Relaxed structures: amorphous Si38S33Se29

A learned potential made each cell by melting and quenching, and DFT then relaxed it at 0 K.

A cell of the glass, with its volume free (33 S, 29 Se and 38 Si atoms), relaxed in r2SCAN+rVV10:
100
Lattice="14.2647 0 0 0 14.2647 0 0 0 14.2647" pbc="T T T"
S 11.197 1.427 0.283
Se 0.041 3.168 0.291
Si 10.535 10.502 0.512
Si 9.283 12.519 0.462
Si 7.638 1.648 0.93
Se 12.617 10.489 1.006
Se 9.25 8.682 1.123
Si 9.654 0.378 1.35
Si 1.692 4.256 1.415
Se 7.223 12.071 1.387
S 4.353 6.803 1.476
Se 0.878 6.369 1.719
S 7.606 5.784 1.999
S 6.783 2.356 2.768
Si 5.962 6.8 2.893
Si 2.758 6.853 2.884
S 10.008 4.044 3.077
S 6.394 8.864 3.203
Si 8.525 9.053 3.241
Si 7.878 4.098 3.306
Se 2.358 3.25 3.413
Se 10.042 0.298 3.603
S 12.968 2.45 3.723
S 2.622 8.709 3.931
S 8.874 11.007 4.027
Si 10.857 2.379 4.082
Si 3.054 5.142 4.446
Si 5.319 5.709 4.884
Se 9.578 7.813 4.851
S 1.717 12.292 5.338
Se 7.124 4.416 5.449
Si 9.855 9.949 5.615
Se 11.943 10.841 5.631
Se 5.081 10.993 5.659
Si 12.951 2.04 5.818
S 7.461 13.752 5.783
Si 2.897 7.826 5.877
S 4.269 0.399 6.093
Se 1.697 5.913 6.139
S 10.911 2.582 6.218
S 13.214 0.024 6.442
Se 5.075 7.371 6.449
Si 5.612 13.027 6.542
Si 2.972 11.07 6.565
Si 2.448 13.757 6.754
S 0.354 2.898 6.853
S 2.172 9.23 7.278
Si 0.631 0.851 7.462
Se 8.75 10.021 7.643
Si 12.238 10.602 7.867
Si 7.775 13.997 7.891
Se 4.313 4.015 8.246
S 12.702 8.586 8.315
S 13.882 11.829 8.423
Se 9.978 13.632 8.428
Se 2.953 12.305 8.456
Se 7.452 1.894 8.598
S 6.198 12.78 8.605
Si 10.201 11.352 8.818
Se 7.343 5.664 8.869
Si 5.346 2.336 9.441
S 0.455 0.595 9.59
S 3.981 0.742 9.753
Si 5.458 5.048 9.935
Se 10.468 6.881 9.976
S 7.305 8.831 10.328
Si 8.282 6.904 10.498
Si 13.12 8.961 10.463
Si 13.593 11.284 10.468
Si 2.129 1.497 10.585
S 0.933 8.171 10.604
Se 1.744 3.711 10.948
Se 4.13 10.239 10.972
S 5.782 3.404 11.246
Se 4.323 6.582 11.207
Si 10.373 11.547 11.218
S 12.214 12.623 11.437
Si 5.59 8.444 11.483
Se 10.952 3.64 11.623
S 1.132 11.663 11.58
S 9.206 0.754 11.686
Si 1.822 9.672 11.719
Si 10.426 5.868 12.039
S 6.904 12.376 12.011
Si 8.922 13.013 12.426
S 8.321 6.206 12.502
S 10.389 9.757 12.513
Se 2.017 0.673 12.702
Si 12.546 8.915 12.773
Si 9.876 2.251 13.076
Si 1.785 2.901 13.1
Si 4.194 10.219 13.348
Se 11.964 6.725 13.461
Se 6.056 8.989 13.661
S 2.355 9.195 13.724
Si 6.076 12.928 13.908
S 8.288 3.308 14.019
Se 5.751 0.893 14.09
S 4.068 12.159 14.141
Se 3.428 4.001 14.209

A cell of the glass, with its volume free (33 S, 29 Se and 38 Si atoms), relaxed in r2SCAN+rVV10:
100
Lattice="14.0213 0 0 0 14.0213 0 0 0 14.0213" pbc="T T T"
S 2.231 6.847 0.22
Si 5.089 10.69 0.272
S 0.204 12.401 0.348
S 11.111 9.392 0.368
Se 8.474 11.895 0.562
Si 9.803 1.22 0.849
Si 0.327 6.026 0.771
Se 0.774 3.802 1.051
Se 6.122 8.78 1.123
Si 12.613 13.409 1.334
Si 6.279 0.3 1.606
Si 8.312 4.754 1.677
Si 10.025 10.714 1.674
Se 9.559 6.652 1.977
Si 8.482 13.704 1.984
Si 5.079 12.344 2.08
Si 9.785 3.051 2.315
Se 11.928 3.788 2.326
Si 1.055 12.848 2.262
Se 13.417 7.132 2.526
Se 3.294 1.862 2.59
Se 11.471 12.066 2.784
Si 3.179 13.58 2.775
Se 13.722 0.557 2.933
Si 5.557 2.017 3.013
Si 11.505 5.925 2.967
Si 6.526 4.278 3.21
Si 6.823 9.489 3.168
S 4.635 5.3 3.301
S 0.933 10.988 3.364
Se 2.953 8.296 3.503
Se 9.114 9.728 3.52
Se 5.584 11.196 4.005
S 8.644 13.267 4.103
Si 4.643 7.116 4.458
Si 9.108 2.767 4.565
S 6.629 7.899 4.603
S 0.991 4.912 4.842
S 2.99 13.327 4.908
S 5.729 1.216 5.008
Si 7.834 0.947 5.135
Se 7.736 4.529 5.159
Se 11.307 6.246 5.203
Si 1.595 11.755 5.239
Si 2.305 8.435 5.704
Se 11.045 2.541 5.758
Si 13.518 6.042 5.877
S 0.734 1.744 6.042
S 13.739 12.508 5.989
Se 0.102 8.221 6.237
S 2.646 10.4 6.508
Se 3.817 6.98 6.612
Si 0.949 3.769 6.661
Se 8.054 0.907 7.426
Si 10.287 1.38 7.582
S 13.468 4.879 7.672
S 3.57 0.198 7.79
Se 11 13.222 7.775
Si 1.813 1.426 7.856
Si 13.258 12.912 8.033
S 2.442 3.448 8.165
S 10.281 9.293 8.434
S 7.353 7.33 8.835
Se 10.607 5.853 8.863
S 13.403 11.095 9.184
Se 0.326 0.463 9.337
S 10.954 2.257 9.425
Si 9.32 7.648 9.494
S 6.068 12.938 9.515
Se 4.141 9.867 9.618
Si 4.322 0.133 9.785
Si 11.55 10.289 9.872
Si 10.006 4.061 10.131
Si 6.688 8.792 10.449
S 4.706 2.073 10.569
S 7.93 3.795 10.552
Si 4.917 11.678 10.779
S 1.673 8.063 10.93
S 3.231 12.924 11.159
S 12.316 8.873 11.265
Se 10.246 11.534 11.316
S 1.679 4.658 11.477
Si 3.591 8.78 11.594
Se 5.268 7.326 11.839
Se 8.999 7.898 11.803
S 10.766 4.189 12.14
Si 10.592 9.518 12.326
Si 1.258 6.552 12.351
Se 6.382 11.038 12.419
Si 8.759 3.6 12.516
Si 4.211 1.864 12.671
S 2.105 1.526 12.849
S 13.252 6.472 13.025
S 8.57 1.565 13.136
Si 2.157 3.615 13.277
Se 3.033 10.164 13.4
Se 5.443 0.129 13.484
Se 4.414 3.909 13.631
S 7.578 4.913 13.696
S 11.613 0.563 13.917

A cell of the glass, with its volume free (33 S, 29 Se and 38 Si atoms), relaxed in r2SCAN+rVV10:
100
Lattice="14.4573 0 0 0 14.4573 0 0 0 14.4573" pbc="T T T"
Si 0.793 7.017 0.087
Se 11.564 2.6 0.523
Se 13.959 5.14 0.535
Se 11.39 13.295 0.766
Si 10.244 0.784 1.02
S 10.037 7.46 0.994
Si 9.979 4.088 1.252
Se 4.207 7.199 1.348
Se 1.184 12.825 1.475
S 6.582 2.458 1.645
Se 5.145 10.696 1.808
Se 3.566 1.205 2.03
Si 1.12 7.785 2.291
Si 10.717 6.01 2.446
Si 13.018 6.126 2.425
Si 8.445 2.838 2.591
S 13.475 8.204 2.652
Si 4.051 8.908 2.726
S 6.417 13.499 2.866
Si 2.782 13.693 2.905
Si 5.637 1.025 2.95
S 9.512 1.023 3.01
S 2.011 9.488 3.145
S 1.76 5.983 3.265
Si 4.666 12.321 3.306
S 6.921 7.274 3.848
Se 4.504 4.546 3.902
Si 14.359 5.473 4.187
S 9.301 9.723 4.222
S 8.239 3.982 4.365
S 10.385 6.484 4.519
Si 5.261 8.409 4.704
S 1.693 14.305 4.662
Si 8.71 7.789 4.868
S 5.969 1.455 5.014
Se 0.02 3.351 4.978
Si 6.238 3.541 4.971
Se 12.022 11.695 5.13
Si 4.455 11.521 5.508
S 5.972 10.072 5.885
Si 10.32 10.443 5.946
Si 4.213 5.308 6.022
Se 14.18 6.716 6.119
S 4.074 7.415 6.221
Se 2.296 11.073 6.197
Si 2.492 13.357 6.428
S 12.899 0.309 6.815
Si 0.483 4.682 6.776
Se 4.784 13.383 6.756
S 8.895 11.662 6.91
Se 6.075 4.427 7.048
Se 8.116 7.602 7.089
Si 12.269 12.783 7.118
S 11.428 9.074 7.235
Se 2.639 4.456 7.456
S 10.808 5.651 8.038
S 1.788 0.055 8.051
Si 10.1 7.711 8.175
S 13.774 12.063 8.414
Se 10.316 12.543 8.37
Si 14.149 14.215 8.535
Se 13.907 3.841 8.67
Si 12.583 5.586 9.162
S 13.268 7.577 9.598
S 4.157 3.667 10.267
Se 13.746 0.74 10.395
Se 7.242 7.345 10.407
Se 4.512 14.331 10.454
Si 9.617 7.752 10.557
Se 4.062 9.31 10.57
S 7.383 10.921 10.578
Se 8.788 4.169 11.1
Se 1.526 5.906 11.153
Si 6.174 9.337 11.341
Si 4.269 1.876 11.446
Se 12.354 4.917 11.487
Si 13.963 6.837 11.487
S 10.235 12.69 11.706
Si 7.111 5.484 11.923
Si 10.208 5.817 11.859
Si 8.973 11.018 12.025
Si 5.113 4.296 12.05
S 10.105 9.182 12.052
Se 1.133 12.806 12.177
Si 3.029 14.028 12.188
S 2.52 1.591 12.597
S 5.909 2.434 12.713
Si 3.724 8.712 12.828
Si 2.63 6.611 13.111
Se 13.714 8.239 13.182
Se 5.9 8.956 13.531
S 3.849 4.921 13.652
S 4.189 13.009 13.696
Si 9.67 13.083 13.736
S 8.695 0.488 14.016
S 7.36 5.978 13.954
S 8.393 11.383 14.04
Si 2.299 12.135 14.035
Se 2.227 9.854 14.089
Si 9.501 5.825 14.161

A cell of the glass, with its volume free (33 S, 29 Se and 38 Si atoms), relaxed in r2SCAN+rVV10:
100
Lattice="14.5254 0 0 0 14.5254 0 0 0 14.5254" pbc="T T T"
S 5.063 1.948 0.292
Si 12.57 9.185 0.344
Se 5.123 11.366 0.338
Se 14.435 12.125 0.259
S 5.134 5.185 0.363
S 10.145 6.388 0.436
Si 3.752 3.596 0.616
S 2.817 14.137 0.786
Se 8.277 3.433 1.073
Si 12.465 3.06 1.227
Si 0.98 3.36 1.21
Se 14.167 1.531 1.3
S 8.178 12.014 1.28
Se 13.808 5.062 1.504
Si 3.96 12.649 1.817
Si 11.388 9.37 2.373
S 2.664 3.474 2.488
S 9.269 8.88 2.549
Si 9.164 10.965 2.849
S 11.216 11.451 3.008
S 2.831 11.396 3.139
Se 11.283 3.1 3.153
S 5.914 9.175 3.299
S 5.157 13.653 3.265
Si 12.844 4.702 3.689
Se 7.872 5.957 3.69
Se 0.262 8.631 3.76
Se 5.991 2.599 4.074
Si 12.538 8.394 4.147
Se 11.478 6.351 4.284
Se 14.101 12.415 4.448
Si 6.448 7.521 4.54
S 8.133 11.738 4.549
Si 3.884 12.548 4.594
Se 0.081 4.138 4.95
Si 6.406 4.689 4.888
Se 4.659 6.155 4.949
Si 6.626 10.302 4.979
Si 14.312 10.283 5.281
S 13.069 1.163 5.751
S 2.671 13.871 5.779
S 8.723 1.039 6.056
Si 6.908 2.163 6.123
Se 12.351 9.488 6.144
Se 4.988 11.356 6.172
Si 0.963 12.666 6.216
Se 7.338 8.62 6.336
S 11.282 13.012 6.537
Si 13.424 3.062 6.632
S 1.391 10.602 6.644
S 7.142 4.162 6.833
Se 11.376 3.857 7.212
Si 12.724 14.333 7.39
Se 5.694 0.819 7.518
Si 7.834 0.097 7.773
Se 13.848 6.604 7.784
S 8.026 12.503 7.812
Se 2.768 5.854 7.946
S 0.083 13.501 7.981
S 0.346 2.949 8.191
S 10.219 7.104 8.254
Si 10.121 12.521 8.273
Si 11.868 5.724 8.496
Si 0.75 5.007 8.602
S 10.603 10.618 9.067
S 12.17 0.76 9.219
S 8.562 0.911 9.619
Si 10.355 14.284 9.748
Si 2.405 6.62 10.076
Se 1.409 8.662 10.133
Si 9.866 7.183 10.42
S 1.049 5.068 10.705
S 10.29 3.715 10.765
Si 11.464 5.547 10.805
S 7.98 6.361 11.091
Si 11.27 10.942 11.15
Se 13.57 11.099 11.114
Se 4.181 6.967 11.435
S 4.09 10.742 11.519
Si 2.998 8.92 11.728
Si 10.673 13.162 11.761
Si 8.698 4.541 11.944
Si 10.225 8.944 11.953
Se 6.848 3.21 12.102
S 1.179 13.753 12.111
Se 12.864 6.262 12.464
Si 13.863 12.764 12.654
S 12.308 14.211 12.691
S 8.866 13.22 12.871
Se 8.236 9.597 12.957
Si 3.331 11.032 13.501
Si 11.341 7.63 13.603
Se 1.945 3.698 13.728
S 2.28 9.173 13.722
Se 11.417 2.979 13.802
Si 1.869 12.831 13.906
Si 9.17 11.406 14.014
Si 9.652 4.511 14.114
Se 11.43 11.171 14.15
Si 6.41 3.527 14.323

A cell of the glass, with its volume free (33 S, 29 Se and 38 Si atoms), relaxed in r2SCAN+rVV10:
100
Lattice="14.3341 0 0 0 14.3341 0 0 0 14.3341" pbc="T T T"
S 13.944 1.608 0.486
Se 3.27 3.616 0.798
Si 4.202 1.579 1.224
Si 3.015 9.506 1.238
S 4.979 8.705 1.287
S 1.408 8.109 1.416
S 6.318 1.548 1.499
Si 9.654 10.265 1.502
Se 9.45 12.559 1.522
S 10.839 3.232 1.562
S 13.923 4.885 1.655
Si 12.949 3.024 1.787
S 11.952 7.546 1.903
Se 13.435 10.994 2.179
Si 11.667 9.574 2.489
S 5.816 12.489 2.647
Si 0.68 9.496 2.901
Si 5.731 0.24 3.108
S 3.633 0.674 3.076
Se 8.035 9.707 3.058
Se 2.547 10.798 3.071
Si 7.859 11.967 3.069
S 12.968 1.917 3.592
S 8.825 1.905 3.907
Se 1.651 4.066 4.008
S 4.632 5.527 4.716
Se 14.274 8.255 4.657
Si 7.422 0.53 4.797
Si 12.165 9.251 4.753
Si 0.094 2.689 4.94
Se 8.305 12.792 5.141
Se 0.863 0.644 5.596
Si 3.093 4.458 5.735
S 7.292 7.388 5.938
Si 9.292 2.124 5.968
S 10.871 8.037 5.995
S 3.834 8.385 6.135
Se 12.398 11.04 6.18
S 13.487 3.971 6.341
Si 5.316 6.822 6.311
Se 4.19 2.592 6.414
Se 11.152 0.882 6.554
Se 9.95 4.19 6.626
S 7.465 1.359 6.788
Si 2.559 1.149 7.018
Se 3.913 13.669 7.087
Si 11.803 2.958 7.182
S 2.003 5.465 7.269
Si 11.902 9.212 7.429
S 8.351 10.295 7.444
S 1.796 10.639 7.562
Si 6.885 8.604 7.803
Si 3.485 9.33 7.998
Se 5.508 5.56 8.248
S 13.391 7.927 8.252
Si 3.033 12.097 8.482
S 13.37 13.795 8.742
Si 3.375 5.875 8.872
Se 4.892 10.872 8.919
Se 1.737 1.951 9.001
Se 12.315 3.103 9.428
Si 8.943 9.728 9.35
S 11.213 10.014 9.364
Se 8.266 7.636 9.573
Se 2.945 7.929 9.707
Si 0.822 0.05 9.777
Si 12.341 0.9 9.956
Se 5.136 1.841 10.134
Se 8.648 3.439 10.092
Si 12.597 8.384 10.188
S 2.157 12.851 10.315
S 2.74 4.802 10.624
Se 10.382 14.328 10.563
S 8.222 11.213 10.699
Se 11.259 6.723 10.955
Si 6.862 2.738 11.32
Se 14.307 9.138 11.33
Si 4.113 3.403 11.442
Si 9.544 1.921 11.522
Se 13.985 0.656 11.713
S 5.84 4.305 12.338
S 6.141 8.647 12.316
S 14.306 4.499 12.479
Si 7.669 10.161 12.478
S 7.834 1.339 12.627
S 11.231 2.544 12.631
Se 11.374 10.838 12.904
Si 0.47 2.537 13.112
Si 10.552 7.372 13.097
Si 2.837 2.447 13.203
Si 13.511 9.774 13.5
Si 9.639 9.494 13.568
S 3.111 10.435 13.639
Se 9.202 5.589 13.687
Se 6.516 11.668 13.738
S 3.588 0.526 13.782
Si 5.16 9.836 13.804
Si 10.974 4.198 13.998
Si 13.068 5.326 14.059
Si 12.582 7.632 14.151

A cell of the glass, with its volume free (33 S, 29 Se and 38 Si atoms), relaxed in r2SCAN+rVV10:
100
Lattice="14.5286 0 0 0 14.5286 0 0 0 14.5286" pbc="T T T"
Si 14.213 12.587 0.068
Si 5.667 13.05 0.319
Si 7.799 3.985 0.643
Se 6.662 5.964 0.636
S 4.202 11.766 1.14
Si 12.954 4.881 1.299
Se 3.047 8.156 1.307
S 5.884 0.302 1.511
S 0.532 11.127 1.524
Si 13.75 7.031 1.594
Si 10.63 5.054 1.663
Se 13.181 13.903 1.794
Se 13.668 2.93 2.2
S 9.944 7.059 2.214
S 7.834 3.008 2.546
Si 1.373 7.202 2.521
Si 0.123 12.658 2.917
S 2.443 1.206 2.993
S 7.411 10.74 2.993
S 11.82 9.933 3.075
Se 1.765 5.037 3.226
Si 4.109 12.472 3.151
Si 9.665 3.745 3.382
Si 13.095 8.225 3.455
Si 5.878 14.08 3.515
Si 2.152 13.694 3.621
Se 6.099 7.783 3.853
S 10.664 1.987 4.064
S 8.002 13.919 4.123
Si 12.695 2.612 4.241
Se 0.694 8.61 4.238
Se 3.782 10.534 4.338
Si 10.187 6.915 4.35
Si 5.979 9.977 4.413
Si 8.054 11.906 4.637
S 5.138 4.698 4.868
S 12.235 6.874 4.876
Si 12.173 10.869 4.92
Si 3.185 1.262 5.003
Se 13.835 0.845 5.051
Se 5.467 1.206 5.056
Si 3.015 5.018 5.125
Se 14.03 12.043 5.103
Se 9.197 5.065 5.206
S 9.103 8.474 5.381
Si 5.265 6.67 5.633
S 10.127 11.773 5.593
S 13.137 4.029 5.781
S 2.407 13.938 5.768
Se 3.095 7.021 6.24
Si 2.273 3.066 6.252
Se 6.738 11.097 6.285
Si 14.501 2.527 6.484
S 12.252 9.727 6.715
Si 10.141 9.814 6.67
Se 6.59 7.313 7.357
S 6.641 3.797 7.991
S 3.235 2.857 8.193
Se 0.72 5.573 8.222
S 12.274 0.301 8.277
Si 13.777 1.774 8.615
Se 9.188 9.6 8.69
Si 6.23 5.625 8.807
S 9.356 13.293 8.865
Si 2.361 4.437 9.296
S 6.3 0.599 9.402
S 12.671 3.345 9.642
Se 4.055 6.041 9.793
Se 9.126 2.367 9.921
Si 8.284 0.307 10.026
Se 0.615 0.586 10.002
Si 9.033 11.549 10.007
Si 13.165 13.974 10.039
Si 6.723 2.733 10.051
Si 14.164 4.746 10.096
Se 13.312 11.713 10.078
Se 7.375 6.358 10.669
Se 6.851 11.343 10.674
S 1.355 3.889 11.078
S 13.11 6.346 11.058
Si 5.416 6.065 11.783
S 10.134 11.116 11.783
S 11.933 14.301 11.75
Si 12.01 12.184 11.904
S 8.489 14.333 12.1
Si 7.045 12.833 12.408
S 1.432 7.228 12.502
Se 4.7 7.982 12.807
S 5.097 13.592 12.87
Si 14.034 6.409 12.986
Se 1.052 13.547 13.287
Se 6.587 2.777 13.653
Si 5.439 4.724 13.684
S 12.518 11.441 13.82
S 13.86 4.476 13.885
Si 2.989 6.898 13.922
Se 3.226 4.627 14.227
Se 12.957 7.992 14.214
S 9.766 4.308 14.399
Se 7.616 11.94 14.419
